Relaxed point defects in Sc4O4Se3 (Amm2)

Each is one defect in a periodic cell, named by the atoms that it adds and removes. Nearby atoms may have rearranged, and its site needn't be the most stable one. Unless it was free, the lattice is the bulk crystal's, which may come from another functional.

One Sc vacancy (O20Sc19Se15, charge -3), relaxed in r2SCAN:
54
Lattice="-8.048 -1.7899 5.8334 -8.048 -1.7899 -5.8334 0 -8.9493 5.8334" pbc="T T T"
Sc -8.045 -1.836 -5.794
Se -8.028 -3.928 -3.61
Sc -6.095 -1.753 -1.872
Sc -10.112 -5.286 -1.73
O -4.022 -1.756 -1.122
O -8.03 -5.426 -0.961
O -8.006 -1.812 -0.96
O -8.07 -8.973 -0.948
O -14.246 -3.57 -0.771
O -9.898 -3.554 -0.774
O -6.044 -3.557 -0.758
O -10.022 -7.146 -0.714
Sc -8.043 -7.194 0.046
Sc -12.073 -7.098 -0.003
Sc -8.047 -3.619 0.03
Sc -4.023 -3.558 -0.037
Se -13.294 -8.863 1.962
Se -10.847 -8.857 1.965
Se -5.243 -8.812 1.99
Se -13.279 -5.272 1.978
Se -10.858 -5.271 1.984
Se -5.235 -5.223 1.963
Se -2.781 -5.216 1.963
Se -5.264 -1.67 1.974
Se -2.8 -1.663 1.968
Se -8.032 -9.286 2.243
Se -8.033 -5.726 2.246
Se -8.066 -2.139 2.224
Sc -14.145 -7.12 3.983
Sc -10.001 -7.122 3.973
Sc -6.089 -7.12 3.985
Sc -1.954 -7.12 4.005
Sc -9.998 -3.55 3.963
Sc -14.031 -10.757 4.117
Sc -10.105 -10.748 4.106
Sc -5.992 -3.506 4.094
O -12.067 -10.503 4.598
O -4.028 -3.742 4.592
O -12.066 -7.126 4.707
O -4.023 -7.119 4.72
O -8.045 -7.201 4.863
O -8.08 -3.644 4.871
O -14.119 -8.91 5.114
O -10.007 -8.905 5.114
O -6.046 -8.922 5.083
O -2 -8.935 5.075
O -10.044 -5.356 5.083
O -6.085 -5.367 5.118
Sc -12.068 -8.927 5.824
Sc -4.02 -8.907 5.804
Sc -8.041 -8.991 5.87
Sc -8.051 -5.411 5.879
Se -10.857 -10.584 7.827
Se -8.043 -7.506 8.053

One O vacancy (O19Sc20Se15, charge +2), loosely relaxed in r2SCAN:
54
Lattice="-8.048 -1.7899 5.8334 -8.048 -1.7899 -5.8334 0 -8.9493 5.8334" pbc="T T T"
Sc -8.047 -1.871 -5.707
Se -8.006 -3.947 -3.632
Sc -9.996 -5.307 -1.86
Sc -5.881 -1.747 -1.922
O -12.014 -5.275 -1.125
O -3.993 -1.76 -1.131
O -8.069 -5.452 -0.968
O -8.057 -9.018 -0.851
O -10.043 -7.147 -0.797
O -9.873 -3.411 -0.79
O -6.23 -3.446 -0.782
O -14.106 -3.571 -0.715
Sc -8.069 -7.201 0.037
Sc -12.084 -3.531 0.018
Sc -4.001 -3.547 0.001
Sc -8.056 -3.831 0.191
Se -13.294 -8.848 1.944
Se -10.85 -8.8 1.924
Se -13.229 -5.303 1.929
Se -10.769 -5.262 1.923
Se -5.181 -5.278 1.946
Se -2.737 -5.258 1.94
Se -5.313 -8.82 1.953
Se -8.124 -2.02 2.036
Se -5.291 -1.699 1.968
Se -2.829 -1.738 1.95
Se -7.964 -5.76 2.224
Se -8.079 -9.562 2.626
Sc -10.256 -10.667 3.919
Sc -14.173 -10.708 4.03
Sc -6.069 -7.156 4.016
Sc -1.964 -7.162 4.024
Sc -14.161 -7.113 3.973
Sc -10.007 -7.138 4.003
Sc -10.003 -3.54 3.985
Sc -6.036 -3.522 4.002
O -12.136 -10.692 4.719
O -4.038 -7.166 4.719
O -12.089 -7.094 4.708
O -8.03 -3.573 4.79
O -8.043 -7.158 4.884
O -6.027 -5.329 5.045
O -10.016 -8.98 5.109
O -6.113 -9.011 5.12
O -1.986 -8.955 5.104
O -14.126 -8.907 5.078
O -10.031 -5.337 5.059
Sc -12.106 -8.87 5.845
Sc -8.027 -5.344 5.826
Sc -4.004 -5.326 5.782
Sc -4.015 -8.92 5.86
Sc -8.054 -8.845 5.932
Se -10.917 -10.639 7.782
Se -7.972 -7.452 8.124

One O vacancy (O19Sc20Se15, charge -2), relaxed in r2SCAN:
54
Lattice="-8.048 -1.7899 5.8334 -8.048 -1.7899 -5.8334 0 -8.9493 5.8334" pbc="T T T"
Sc -8.17 -1.819 -5.677
Se -7.595 -3.566 -3.435
Sc -6.106 -1.758 -1.936
Sc -10.001 -5.415 -1.848
Sc -6.118 -5.295 -1.757
O -4.025 -1.776 -1.214
O -12.07 -5.379 -1.111
O -8.081 -8.989 -0.872
O -8.096 -5.381 -0.856
O -10.06 -3.576 -0.905
O -10.057 -7.207 -0.747
O -14.121 -3.606 -0.664
O -6.129 -3.47 -0.68
Sc -12.056 -3.548 0.041
Sc -4.049 -3.524 -0.024
Sc -8.044 -7.179 0.139
Sc -8.169 -3.518 0.113
Se -2.245 -1.873 1.632
Se -10.654 -5.455 1.815
Se -11.155 -9.01 1.948
Se -5.309 -8.755 1.891
Se -2.94 -5.378 1.931
Se -13.078 -5.381 1.991
Se -5.341 -5.262 1.986
Se -4.857 -1.707 1.99
Se -7.301 -1.735 2.138
Se -8.349 -9.135 2.446
Se -7.97 -5.365 2.363
Sc -10.097 -10.724 3.908
Sc -10.034 -3.602 3.94
Sc -10.036 -7.212 3.959
Sc -6.163 -7.165 4
Sc -1.999 -7.139 3.961
Sc -14.167 -10.762 4.09
Sc -6.101 -3.577 4.054
O -12.123 -10.731 4.736
O -12.129 -7.148 4.726
O -4.093 -7.145 4.69
O -8.095 -7.158 4.949
O -8.111 -3.549 4.893
O -2.04 -8.913 4.989
O -10.081 -5.417 4.986
O -10.099 -8.955 5.078
O -6.14 -9.001 5.085
O -14.167 -8.927 5.096
O -6.123 -5.338 5.142
Sc -4.058 -8.968 5.75
Sc -4.067 -5.366 5.819
Sc -12.11 -8.969 5.866
Sc -8.151 -8.991 5.916
Sc -8.165 -5.35 5.933
Se -10.171 -10.904 7.566
Se -5.55 -7.157 7.806
Se -8.27 -7.204 8.139

One O vacancy (O19Sc20Se15, charge +1, atomic moments summing to 0.6 μB), loosely relaxed in r2SCAN:
54
Lattice="-8.048 -1.7899 5.8334 -8.048 -1.7899 -5.8334 0 -8.9493 5.8334" pbc="T T T"
Sc -8.043 -1.842 -5.734
Se -8.013 -3.855 -3.563
Sc -6.009 -1.76 -1.911
Sc -9.996 -5.337 -1.847
O -12.036 -5.318 -1.138
O -4.016 -1.767 -1.145
O -8.049 -8.997 -0.874
O -8.058 -5.434 -0.95
O -10.038 -7.153 -0.768
O -9.957 -3.489 -0.778
O -6.131 -3.518 -0.772
O -14.104 -3.57 -0.735
Sc -4.027 -3.554 -0.029
Sc -12.053 -3.545 -0.02
Sc -8.054 -7.187 0.061
Sc -8.045 -3.709 0.103
Se -13.305 -8.86 1.947
Se -10.873 -8.832 1.947
Se -13.213 -5.29 1.935
Se -10.768 -5.275 1.942
Se -2.745 -5.286 1.947
Se -2.842 -1.723 1.948
Se -5.303 -8.837 1.959
Se -5.185 -5.274 1.952
Se -5.29 -1.705 1.957
Se -8.115 -2.008 2.142
Se -7.97 -5.657 2.235
Se -8.082 -9.384 2.471
Sc -10.119 -10.695 3.929
Sc -14.158 -10.707 4.024
Sc -14.149 -7.134 3.981
Sc -9.988 -7.136 4.009
Sc -6.098 -7.138 4.02
Sc -1.952 -7.147 4.017
Sc -10.004 -3.545 3.999
Sc -6.071 -3.538 4.001
O -12.102 -10.707 4.701
O -4.038 -7.156 4.708
O -12.067 -7.126 4.696
O -8.047 -7.157 4.915
O -8.041 -3.586 4.852
O -10.002 -8.979 5.095
O -6.11 -8.99 5.094
O -14.112 -8.919 5.087
O -1.989 -8.942 5.095
O -10.03 -5.336 5.075
O -6.05 -5.33 5.072
Sc -12.074 -8.91 5.814
Sc -4.034 -8.936 5.816
Sc -4.019 -5.342 5.791
Sc -8.05 -8.932 5.912
Sc -8.043 -5.359 5.891
Se -10.917 -10.648 7.784
Se -8.002 -7.449 8.113

One O vacancy (O19Sc20Se15, charge -1, atomic moments summing to 0.6 μB), loosely relaxed in r2SCAN:
54
Lattice="-8.048 -1.7899 5.8334 -8.048 -1.7899 -5.8334 0 -8.9493 5.8334" pbc="T T T"
Sc -8.223 -1.863 -5.669
Se -7.339 -3.783 -3.718
Sc -10.145 -5.306 -1.854
Sc -6.014 -1.779 -1.923
Sc -6.166 -5.329 -1.711
O -12.136 -5.324 -1.087
O -4.032 -1.78 -1.139
O -8.204 -5.324 -0.951
O -10.11 -3.428 -0.964
O -8.187 -8.993 -0.811
O -10.155 -7.139 -0.848
O -6.177 -3.496 -0.692
O -6.231 -7.122 -0.645
O -14.203 -3.6 -0.628
Sc -4.057 -3.573 -0.03
Sc -8.236 -7.115 0.058
Sc -12.151 -3.518 0.087
Sc -8.314 -3.61 0.208
Se -10.402 -5.022 1.605
Se -2.033 -1.771 1.651
Se -10.962 -8.757 1.84
Se -2.757 -5.234 1.887
Se -13.527 -8.96 2.039
Se -5.127 -8.88 2.005
Se -12.998 -5.431 2.045
Se -5.225 -5.354 2.046
Se -7.207 -1.832 2.08
Se -4.774 -1.785 2.06
Se -7.738 -5.761 2.287
Se -8.171 -9.497 2.746
Sc -10.354 -10.66 3.823
Sc -10.119 -3.544 3.914
Sc -10.05 -7.239 3.97
Sc -6.157 -7.244 4.015
Sc -2.071 -7.148 3.972
Sc -14.272 -10.717 4.145
Sc -6.133 -3.553 4.059
O -4.128 -7.16 4.737
O -12.248 -10.671 4.769
O -12.176 -7.178 4.772
O -8.169 -3.556 4.77
O -10.126 -5.401 4.887
O -2.108 -8.915 4.993
O -8.145 -7.198 4.954
O -10.17 -8.971 5.057
O -6.159 -5.342 5.12
O -6.139 -9.058 5.171
Sc -4.075 -8.959 5.837
Sc -8.197 -5.349 5.843
Sc -4.121 -5.348 5.798
Sc -8.186 -9.007 5.92
Sc -12.162 -8.943 5.95
Se -9.976 -10.593 7.567
Se -8.049 -7.316 8.09

One interstitial Sc atom (O20Sc21Se15, charge +3), loosely relaxed in r2SCAN:
56
Lattice="-8.048 -1.7899 5.8334 -8.048 -1.7899 -5.8334 0 -8.9493 5.8334" pbc="T T T"
Sc -8.087 -1.832 -5.713
Se -8.163 -3.551 -3.496
Sc -6.325 -5.237 -1.92
Sc -10.018 -5.35 -1.777
Sc -6.115 -1.82 -1.834
O -4.05 -1.835 -1.174
O -12.09 -5.359 -1.146
O -8.096 -8.969 -0.878
O -8.077 -5.351 -0.877
O -8.048 -1.799 -0.891
O -14.173 -3.603 -0.751
O -10.017 -7.15 -0.733
O -10.033 -3.585 -0.678
O -6.104 -3.588 -0.741
Sc -12.126 -3.583 -0.062
Sc -4.045 -3.59 -0.065
Sc -8.022 -7.154 0.055
Sc -8.049 -3.57 0.169
Se -10.64 -8.982 1.789
Se -5.304 -8.984 1.882
Se -13.346 -5.379 1.931
Se -5.235 -5.338 1.937
Se -5.367 -1.829 1.916
Se -10.924 -5.395 1.956
Se -2.699 -5.291 2.03
Se -2.955 -1.842 1.957
Se -8.085 -8.907 2.274
Se -8.092 -5.343 2.306
Sc -12.14 -8.977 3.849
Sc -14.376 -10.891 3.92
Sc -9.873 -10.898 3.972
Sc -6.086 -7.151 3.991
Sc -1.977 -7.188 4.043
Sc -9.852 -7.037 3.963
Sc -9.978 -3.624 4.018
Sc -6.134 -3.604 4.007
O -12.085 -10.819 4.585
O -4.019 -7.172 4.649
O -12.053 -7.146 4.651
O -14.043 -8.952 4.842
O -8.031 -7.155 4.931
O -8.05 -3.595 4.935
O -10.171 -8.968 4.999
O -6.081 -8.961 5.03
O -2.001 -8.997 5.095
O -10.015 -5.369 5.131
O -6.061 -5.377 5.07
Sc -4.038 -9.006 5.736
Sc -4.021 -5.354 5.763
Sc -8.037 -8.951 5.885
Sc -8.022 -5.36 5.951
Sc -11.884 -8.91 6.446
Se -5.312 -7.201 7.515
Se -10.872 -10.838 7.846
Se -8.179 -10.662 8.12
Se -8.05 -7.123 8.104

One interstitial O atom (O21Sc20Se15, charge -2), relaxed in r2SCAN:
56
Lattice="-8.048 -1.7899 5.8334 -8.048 -1.7899 -5.8334 0 -8.9493 5.8334" pbc="T T T"
Se -7.724 -3.59 -3.553
Sc -9.973 -5.376 -1.824
Sc -6.111 -1.77 -1.845
O -12.061 -5.342 -1.176
O -8.059 -8.969 -1.065
O -3.996 -1.785 -1.146
O -8.041 -5.379 -0.854
O -14.123 -3.566 -0.855
O -6.044 -3.557 -0.768
O -10.009 -3.538 -0.756
O -10.031 -7.177 -0.728
Sc -4.024 -3.591 -0.064
Sc -12.085 -3.533 -0.12
Sc -8.037 -10.724 -0.001
Sc -8.002 -7.223 0.021
Sc -12.066 -7.106 -0.025
Sc -8.036 -3.587 0.062
Se -5.441 -8.832 1.91
Se -13.339 -8.696 1.86
Se -10.686 -5.315 1.944
Se -5.374 -5.306 1.908
Se -2.972 -5.283 1.945
Se -13.08 -5.167 1.907
Se -4.854 -1.756 1.897
Se -10.931 -8.87 1.968
Se -2.41 -1.762 1.967
Se -8.234 -9.225 2.22
Se -8.299 -2.425 2.335
Se -8.019 -5.878 2.36
Sc -14.188 -10.731 3.737
Sc -9.913 -7.185 4.043
Sc -14.178 -7.128 3.952
Sc -6.123 -7.118 4.044
Sc -1.986 -7.122 3.961
Sc -10.001 -3.597 4.035
Sc -6.134 -3.565 3.963
Sc -9.949 -10.668 4.061
O -12.052 -10.71 4.633
O -12.078 -7.147 4.654
O -4.029 -7.104 4.683
O -8 -10.714 4.977
O -14.127 -8.944 4.968
O -8.065 -3.614 4.966
O -5.996 -8.952 5.055
O -1.997 -8.902 5.063
O -7.984 -7.207 5.054
O -10.014 -5.412 5.115
O -6.058 -5.305 5.085
O -10.049 -8.927 5.151
Sc -12.104 -8.935 5.733
Sc -4.021 -8.92 5.788
Sc -8.038 -5.372 5.976
Sc -7.9 -8.979 6.167
Se -11.041 -10.712 7.776
O -6.932 -9.127 7.804
Se -8.353 -6.838 8.226

One interstitial O atom (O21Sc20Se15, charge -4), loosely relaxed in r2SCAN:
56
Lattice="-8.048 -1.7899 5.8334 -8.048 -1.7899 -5.8334 0 -8.9493 5.8334" pbc="T T T"
Se -7.71 -4.109 -3.502
Sc -9.901 -5.285 -1.985
Sc -6.033 -1.768 -1.9
O -4.019 -1.772 -1.128
O -8.101 -9.046 -0.878
O -8.015 -5.348 -0.873
O -5.934 -3.573 -0.927
O -7.906 -1.866 -0.861
O -10.038 -7.096 -0.824
O -9.964 -3.577 -0.781
O -14.13 -3.543 -0.681
O -5.867 -7.084 -0.373
Sc -7.999 -7.172 -0.094
Sc -11.994 -3.575 -0.074
Sc -3.988 -3.595 -0.03
Sc -7.803 -3.639 0.121
Sc -0.092 -0.075 0.089
Se -13.083 -8.485 1.741
Se -5.727 -4.563 1.725
Se -13.126 -5.083 1.849
Se -2.657 -1.828 1.767
Se -3.009 -5.43 1.886
Se -10.729 -5.33 1.905
Se -10.727 -8.962 1.954
Se -5.379 -8.681 1.972
Se -8.115 -9.545 2.346
Se -8.436 -2.224 2.292
Se -8.151 -6.179 2.356
O -15.067 -9.022 3.469
Sc -9.924 -10.773 4.016
Sc -14.032 -7.304 4.024
Sc -2.003 -7.153 3.989
Sc -6.078 -7.088 4.033
Sc -10.064 -3.587 4.026
Sc -6.116 -3.43 3.983
Sc -9.911 -7.257 4.069
Sc -14.084 -10.626 4.185
O -4.01 -3.455 4.568
O -12.004 -10.723 4.717
O -11.971 -7.23 4.678
O -4.018 -7.087 4.679
O -8.08 -3.616 4.885
O -5.996 -8.911 4.989
O -9.994 -5.437 5.047
O -6.052 -5.246 4.994
O -2.027 -8.941 5.077
O -7.945 -7.233 5.084
O -9.903 -9.042 5.16
Sc -3.98 -5.228 5.667
Sc -11.934 -8.965 5.901
Sc -4.039 -8.944 5.897
Sc -8.061 -5.365 5.9
Sc -7.841 -9.074 6.032
Se -5.761 -9.958 7.688
Se -10.999 -10.791 7.876
Se -8.629 -7.375 8.126

One interstitial O atom (O21Sc20Se15, charge -3, atomic moments summing to 0.7 μB), loosely relaxed in r2SCAN:
56
Lattice="-8.048 -1.7899 5.8334 -8.048 -1.7899 -5.8334 0 -8.9493 5.8334" pbc="T T T"
Se -7.732 -3.653 -3.512
Sc -6.067 -1.733 -1.863
Sc -9.989 -5.376 -1.781
O -3.959 -1.765 -1.163
O -8.038 -8.975 -1.109
O -12.034 -5.321 -1.119
O -8.012 -5.393 -0.853
O -14.086 -3.545 -0.869
O -6.021 -3.511 -0.794
O -10.022 -7.182 -0.688
O -9.997 -3.526 -0.743
Sc -4.008 -3.562 -0.053
Sc -12.069 -3.493 -0.058
Sc -7.96 -7.254 0.015
Sc -12.048 -7.122 0.013
Sc -8.008 -3.564 -0.011
Se -5.614 -8.816 1.84
Se -13.531 -8.595 1.805
Se -5.51 -5.264 1.849
Se -13.102 -5.137 1.912
Se -4.843 -1.725 1.893
Se -10.986 -8.929 1.989
Se -10.704 -5.284 1.953
Se -3.082 -5.216 1.976
Se -2.408 -1.753 1.991
Se -8.463 -9.284 2.138
Se -8.115 -6.093 2.404
Se -8.067 -2.692 2.351
Sc -14.169 -10.723 3.709
Sc -1.989 -7.108 3.944
Sc -14.135 -7.115 3.969
Sc -6.109 -7.129 4.019
Sc -9.943 -3.587 4.026
Sc -6.071 -3.563 3.983
Sc -9.98 -10.65 4.08
Sc -9.948 -7.16 4.075
O -12.044 -10.701 4.665
O -12.081 -7.124 4.686
O -4.017 -7.106 4.687
O -7.996 -10.677 4.937
O -14.101 -8.947 4.933
O -1.959 -8.905 5.049
O -6.021 -5.313 5.044
O -8.03 -3.631 5.013
O -5.977 -8.948 5.06
O -7.963 -7.219 5.071
O -9.995 -5.393 5.14
O -10.057 -8.899 5.152
Sc -16.034 -12.505 5.796
Sc -12.111 -8.942 5.793
Sc -3.991 -8.913 5.771
Sc -7.968 -5.398 6
Sc -7.924 -8.979 6.172
Se -10.803 -10.554 7.722
O -7 -9.182 7.828
Se -8.531 -6.918 8.192

One interstitial Se atom (O20Sc20Se16, charge +2), loosely relaxed in r2SCAN:
56
Lattice="-8.048 -1.7899 5.8334 -8.048 -1.7899 -5.8334 0 -8.9493 5.8334" pbc="T T T"
Se -8.447 -3.062 -3.648
Sc -6.013 -1.701 -1.756
Sc -10.076 -5.303 -1.688
Sc -6.037 -5.277 -1.699
O -12.107 -5.264 -1.025
O -4.02 -1.696 -1.021
O -8.086 -8.832 -0.842
O -8.01 -5.303 -0.837
O -10.06 -3.528 -0.658
O -6.036 -3.466 -0.676
O -14.082 -3.441 -0.663
O -10.061 -7.05 -0.645
Sc -8.029 -10.604 0.045
Sc -12.109 -7.062 0.056
Sc -12.073 -3.483 0.098
Sc -8.066 -3.529 0.059
Sc -4.021 -3.492 0.073
Sc -8.049 -7.066 0.173
Se -10.537 -8.875 2.015
Se -13.697 -5.253 1.996
Se -5.56 -5.26 2.014
Se -2.736 -1.819 2.042
Se -5.294 -1.564 2.041
Se -12.998 -8.809 2.06
Se -4.92 -8.846 2.079
Se -11.175 -5.291 2.074
Se -3.094 -5.326 2.061
Se -7.543 -8.827 2.23
Se -8.528 -5.285 2.234
Se -7.656 -2.024 2.174
Sc -6.029 -7.106 4.046
Sc -10.068 -7.04 4.046
Sc -10.062 -10.69 4.097
Sc -14.07 -10.614 4.139
Sc -2.011 -7.061 4.127
Sc -10.082 -3.483 4.064
Sc -6.032 -3.437 4.081
O -12.041 -10.651 4.813
O -8.053 -10.702 4.839
O -12.072 -7.062 4.808
O -8.048 -7.074 4.821
O -4.023 -7.069 4.807
O -8.039 -3.43 4.824
O -6.025 -8.862 5.146
O -2.01 -8.875 5.148
O -10.053 -8.842 5.093
O -10.07 -5.271 5.136
O -6.041 -5.287 5.082
O -14.086 -8.87 5.191
Sc -8.055 -8.903 5.707
Sc -8.038 -5.238 5.677
Sc -12.036 -8.853 5.897
Sc -4.02 -8.847 5.906
Se -10.43 -10.662 7.827
Se -7.984 -8.189 8.142
Se -8.111 -5.852 8.135

One interstitial Se atom (O20Sc20Se16, charge -2), relaxed in r2SCAN:
56
Lattice="-8.048 -1.7899 5.8334 -8.048 -1.7899 -5.8334 0 -8.9493 5.8334" pbc="T T T"
Se -7.794 -3.987 -3.452
Sc -9.919 -5.34 -1.967
Sc -6.139 -1.855 -1.789
Sc -6.136 -5.451 -1.678
O -4.073 -1.816 -1.077
O -10.068 -7.076 -0.879
O -8.221 -9.056 -0.833
O -8.098 -5.41 -0.831
O -10.095 -3.624 -0.841
O -6.159 -3.575 -0.641
O -14.203 -3.649 -0.535
O -6.201 -7.244 -0.438
Sc -12.112 -3.655 0.056
Sc -8.184 -3.58 0.087
Sc -4.096 -3.543 0.063
Sc -8.228 -7.216 0.205
Sc -8.376 -10.792 0.253
Se -10.07 -8.608 1.682
Se -2.432 -1.403 1.739
Se -10.865 -5.259 1.957
Se -5.4 -5.328 2.009
Se -2.967 -5.295 1.953
Se -5.018 -1.797 2.031
Se -4.843 -8.993 2.105
Se -13.265 -5.384 2.087
Se -7.277 -9.049 2.171
Se -7.428 -1.928 2.161
Se -8.108 -5.433 2.342
Se -12.69 -9.418 2.969
Sc -2.011 -7.122 3.912
Sc -10.17 -10.728 4.041
Sc -6.146 -7.18 4.011
Sc -10.122 -7.138 4.022
Sc -10.097 -3.603 4.026
Sc -6.18 -3.521 4.062
Sc -14.355 -10.829 4.289
O -4.036 -7.101 4.553
O -4.088 -3.532 4.658
O -8.183 -10.747 4.824
O -2.137 -8.934 4.945
O -8.133 -7.224 4.907
O -12.161 -7.108 4.867
O -12.103 -10.805 4.956
O -6.184 -5.317 4.995
O -8.191 -3.557 4.963
O -6.118 -9.034 5.082
O -10.151 -8.908 5.05
O -10.101 -5.385 5.123
Sc -3.937 -5.304 5.669
Sc -4.094 -8.896 5.799
Sc -8.158 -8.995 5.932
Sc -12.136 -8.95 5.949
Sc -8.115 -5.407 5.916
Se -5.61 -6.72 6.969
Se -10.189 -10.693 7.612
Se -8.225 -7.499 8.27

One interstitial Se atom (O20Sc20Se16, charge -4), loosely relaxed in r2SCAN:
56
Lattice="-8.048 -1.7899 5.8334 -8.048 -1.7899 -5.8334 0 -8.9493 5.8334" pbc="T T T"
Se -7.789 -3.793 -3.345
Sc -9.914 -5.252 -1.904
Sc -6.074 -1.842 -1.94
Sc -6.16 -5.423 -1.786
O -12.021 -5.259 -1.237
O -3.969 -1.852 -1.238
O -10.064 -7.067 -0.89
O -5.968 -3.65 -0.863
O -9.966 -3.527 -0.763
O -7.935 -1.843 -0.773
O -8.174 -8.998 -0.696
O -8.053 -5.392 -0.73
O -14.081 -3.615 -0.638
Sc -11.995 -3.563 -0.072
Sc -3.932 -3.641 -0.141
Sc -8.347 -7.201 0.235
Sc -7.787 -3.575 0.245
Sc -8.509 -10.798 0.392
Se -10.628 -8.627 1.569
Se -5.278 -5.642 1.696
Se -5.485 -2.541 1.715
Se -2.569 -1.39 1.709
Se -5.309 -8.994 1.898
Se -2.917 -5.286 1.934
Se -13.071 -5.236 1.864
Se -10.68 -5.227 1.912
Se -8.03 -5.501 2.443
Se -7.936 -9.234 2.536
Sc -9.9 -7.222 3.939
Sc -6.098 -7.164 3.871
Sc -1.956 -7.129 3.88
Sc -9.885 -10.75 3.993
Sc -9.928 -3.624 3.98
Sc -6.211 -3.453 4.052
Sc -14.305 -10.807 4.321
O -4.054 -7.115 4.542
O -12.004 -7.226 4.569
O -12.044 -10.749 4.659
O -5.985 -8.971 4.908
O -2.065 -8.94 4.922
O -6.055 -5.288 4.87
O -7.956 -7.208 4.979
O -14.141 -8.987 5.078
O -9.959 -8.969 5.07
O -9.964 -5.448 5.065
O -8.106 -3.561 5.098
Sc -3.986 -8.962 5.627
Sc -4.021 -5.322 5.638
Sc -12.011 -8.966 5.718
Sc -7.853 -8.979 5.976
Sc -7.924 -5.417 5.989
Se -5.689 -6.364 7.443
Se -10.958 -10.637 7.734
Se -5.663 -8.809 7.662
Se -8.384 -7.24 8.236
Se -8.264 -10.776 8.342

One interstitial Se atom (O20Sc20Se16, charge -3, atomic moments summing to 0.7 μB), loosely relaxed in r2SCAN:
56
Lattice="-8.048 -1.7899 5.8334 -8.048 -1.7899 -5.8334 0 -8.9493 5.8334" pbc="T T T"
Sc -8.333 -1.855 -5.564
Se -7.608 -3.573 -3.493
Sc -9.949 -5.296 -1.889
Sc -6.037 -1.813 -1.947
O -12.013 -5.309 -1.208
O -3.983 -1.803 -1.2
O -5.968 -3.621 -0.896
O -7.935 -1.793 -0.887
O -10.013 -7.103 -0.768
O -8.053 -5.313 -0.831
O -9.988 -3.502 -0.813
O -8.112 -8.973 -0.731
O -14.107 -3.609 -0.689
Sc -12.006 -3.56 -0.078
Sc -3.92 -3.603 -0.141
Sc -7.882 -3.53 0.149
Sc -8.129 -7.105 0.155
Se -5.59 -2.759 1.731
Se -2.499 -1.638 1.684
Se -5.143 -5.603 1.822
Se -10.987 -8.898 1.871
Se -5.585 -8.942 1.852
Se -10.531 -5.282 1.859
Se -2.786 -5.335 1.934
Se -12.946 -5.207 1.896
Se -8.277 -8.997 2.406
Se -7.851 -5.48 2.399
Sc -9.946 -10.715 3.937
Sc -6.098 -7.116 3.939
Sc -1.929 -7.09 3.925
Sc -14.179 -7.165 3.956
Sc -9.921 -7.213 3.955
Sc -9.962 -3.589 3.963
Sc -6.171 -3.542 4.117
Sc -14.228 -10.728 4.317
O -12.003 -7.201 4.608
O -4.011 -7.078 4.603
O -12.09 -10.714 4.676
O -5.992 -8.928 4.892
O -2.023 -8.905 4.974
O -7.995 -7.176 5.005
O -9.974 -5.418 5.015
O -6.052 -5.305 5.022
O -8.099 -3.577 5.008
O -9.979 -8.982 5.102
O -14.151 -8.886 5.114
Sc -3.972 -8.9 5.678
Sc -3.984 -5.318 5.747
Sc -12.004 -8.935 5.754
Sc -7.891 -8.969 5.952
Sc -8.003 -5.39 6.023
Se -5.572 -6.589 7.491
Se -5.715 -9.322 7.637
Se -11.172 -10.711 7.767
Se -8.491 -10.781 8.172
Se -8.217 -7.146 8.322

Sc in place of one O atom (O19Sc21Se15, charge +1), loosely relaxed in r2SCAN:
55
Lattice="-8.048 -1.7899 5.8334 -8.048 -1.7899 -5.8334 0 -8.9493 5.8334" pbc="T T T"
Se -8.348 -3.226 -3.447
Sc -9.985 -5.359 -1.916
Sc -6.23 -5.405 -1.84
Sc -6.499 -1.695 -1.752
O -5.71 -3.476 -1.103
O -10.181 -3.551 -0.867
O -8.041 -8.902 -0.773
O -9.999 -7.15 -0.843
O -8.072 -5.198 -0.811
O -14.11 -3.582 -0.81
Sc -12.136 -3.623 -0.11
Sc -8.104 -7.06 0.135
Sc -7.983 -10.719 0.151
Sc -4.015 -3.639 0.283
Sc -8.547 -3.581 0.363
Se -10.466 -5.271 1.507
Se -13.641 -5.891 1.575
Se -2.577 -5.431 1.849
Se -10.791 -8.945 1.937
Se -5.032 -5.549 1.928
Se -5.437 -1.942 1.851
Se -2.99 -1.754 1.939
Se -5.207 -9.343 2.029
Se -13.192 -9.128 1.954
Se -8.016 -8.661 2.409
Se -7.685 -5.18 2.418
Sc -12.109 -5.162 3.42
Sc -9.634 -3.49 3.927
Sc -14.193 -10.698 4.05
Sc -10.069 -10.698 4.002
Sc -9.849 -7.158 3.97
Sc -6.102 -7.226 3.972
Sc -6.025 -3.628 3.966
Sc -1.913 -7.222 4.051
O -12.073 -7.132 4.487
O -4.01 -3.611 4.565
O -12.129 -10.686 4.708
O -3.978 -7.253 4.658
O -10.42 -5.232 4.713
O -5.935 -5.472 4.97
O -1.925 -9.013 5.135
O -10.037 -8.886 5.056
O -8.089 -7.018 5.089
O -7.933 -3.631 5.059
O -8.206 -10.75 5.173
O -14.15 -8.896 5.153
O -6.164 -8.933 5.151
Sc -12.078 -8.857 5.69
Sc -3.949 -5.391 5.725
Sc -4.029 -8.97 5.804
Sc -8.143 -8.845 6.045
Sc -7.622 -5.315 6.149
Se -10.851 -10.801 7.822
Se -8.155 -10.503 8.25
Se -7.894 -6.991 8.285
